Relaxed surfaces of BaPt2Al5 (Immm)

Miller indices refer to the conventional cell with roughly a = 4.2 Å, b = 7.3 Å, c = 10.4 Å. A slab's termination, or an adsorbate's site, needn't be the most stable one. Unless it was free, the lattice is the bulk crystal's, which may come from another functional.

A (100) slab with O added as an adsorbate (25 Al, 5 Ba, 1 O and 10 Pt atoms), relaxed in RPBE with the first 24 atoms held:
41
Lattice="7.3895 0 0 0 10.491 0 0 0 24.3097" pbc="T T F"
Ba 3.695 5.245 6.478
Al 2.227 1.475 6.791
Al 5.163 1.475 6.791
Pt 0 2.785 6.818
Al 0 5.245 6.793
Pt 0 7.706 6.818
Al 2.227 9.016 6.791
Al 5.163 9.016 6.791
Pt 3.695 2.429 8.758
Al 1.425 3.609 8.764
Al 5.964 3.609 8.764
Al 1.425 6.882 8.764
Al 5.964 6.882 8.764
Pt 3.695 8.062 8.758
Ba 0 0 8.884
Al 3.695 0 9.158
Al 2.304 1.827 10.905
Al 5.086 1.827 10.905
Pt 0 2.861 10.905
Al 0 5.245 10.905
Ba 3.695 5.245 10.905
Pt 0 7.629 10.905
Al 2.304 8.664 10.905
Al 5.086 8.664 10.905
Al 3.694 0.019 12.843
Ba 7.388 0.056 13.035
Pt 3.695 2.465 12.954
Al 1.432 3.656 13.03
Al 5.959 3.653 13.031
Pt 3.694 8.058 13.031
Al 1.444 6.857 13.058
Al 5.945 6.859 13.058
Pt 0.002 2.825 14.974
Al 7.388 5.268 15.016
Pt 0 7.709 14.982
Al 2.239 8.971 15.033
Al 5.149 8.969 15.034
Al 2.267 1.595 15.151
Al 5.126 1.597 15.155
Ba 3.694 4.947 15.53
O 3.696 2.206 16.085

A (100) slab with O added as an adsorbate (25 Al, 5 Ba, 1 O and 10 Pt atoms), relaxed in RPBE with the first 24 atoms held:
41
Lattice="7.3895 0 0 0 10.491 0 0 0 24.3097" pbc="T T F"
Ba 3.695 5.245 6.478
Al 2.227 1.475 6.791
Al 5.163 1.475 6.791
Pt 0 2.785 6.818
Al 0 5.245 6.793
Pt 0 7.706 6.818
Al 2.227 9.016 6.791
Al 5.163 9.016 6.791
Pt 3.695 2.429 8.758
Al 1.425 3.609 8.764
Al 5.964 3.609 8.764
Al 1.425 6.882 8.764
Al 5.964 6.882 8.764
Pt 3.695 8.062 8.758
Ba 0 0 8.884
Al 3.695 0 9.158
Al 2.304 1.827 10.905
Al 5.086 1.827 10.905
Pt 0 2.861 10.905
Al 0 5.245 10.905
Ba 3.695 5.245 10.905
Pt 0 7.629 10.905
Al 2.304 8.664 10.905
Al 5.086 8.664 10.905
Al 3.58 0 12.592
Ba 7.296 0 13.027
Al 5.993 3.635 13.034
Al 1.452 3.651 13.024
Al 1.452 6.84 13.024
Al 5.993 6.856 13.034
Pt 3.725 2.41 13.069
Pt 3.725 8.081 13.069
Al 2.209 1.511 15.015
Pt 0.06 2.856 15.007
Pt 0.06 7.635 15.007
Al 2.209 8.98 15.015
Al 5.176 1.716 15.092
Al 7.352 5.245 15.099
Al 5.176 8.775 15.092
O 5.426 0 15.323
Ba 3.668 5.245 15.374

A (100) slab (25 Al, 5 Ba and 10 Pt atoms), relaxed in RPBE with the first 24 atoms held:
40
Lattice="7.3895 0 0 0 10.491 0 0 0 24.3097" pbc="T T F"
Ba 3.695 5.245 6.478
Al 2.227 1.475 6.791
Al 5.163 1.475 6.791
Pt 0 2.785 6.818
Al 0 5.245 6.793
Pt 0 7.706 6.818
Al 2.227 9.016 6.791
Al 5.163 9.016 6.791
Pt 3.695 2.429 8.758
Al 1.425 3.609 8.764
Al 5.964 3.609 8.764
Al 1.425 6.882 8.764
Al 5.964 6.882 8.764
Pt 3.695 8.062 8.758
Ba 0 0 8.884
Al 3.695 0 9.158
Al 2.304 1.827 10.905
Al 5.086 1.827 10.905
Pt 0 2.861 10.905
Al 0 5.245 10.905
Ba 3.695 5.245 10.905
Pt 0 7.629 10.905
Al 2.304 8.664 10.905
Al 5.086 8.664 10.905
Al 3.695 -0.001 12.656
Ba 0 10.489 12.923
Al 1.428 6.875 13.049
Al 5.966 6.874 13.048
Pt 3.693 2.424 13.051
Al 1.423 3.612 13.052
Al 5.961 3.612 13.052
Pt 3.697 8.065 13.056
Al 2.22 1.463 15.016
Al 5.162 1.46 15.016
Pt 7.386 2.784 14.998
Al 0 5.245 15.012
Pt 0.003 7.705 14.994
Al 2.229 9.03 15.016
Al 5.17 9.028 15.015
Ba 3.694 5.25 15.328
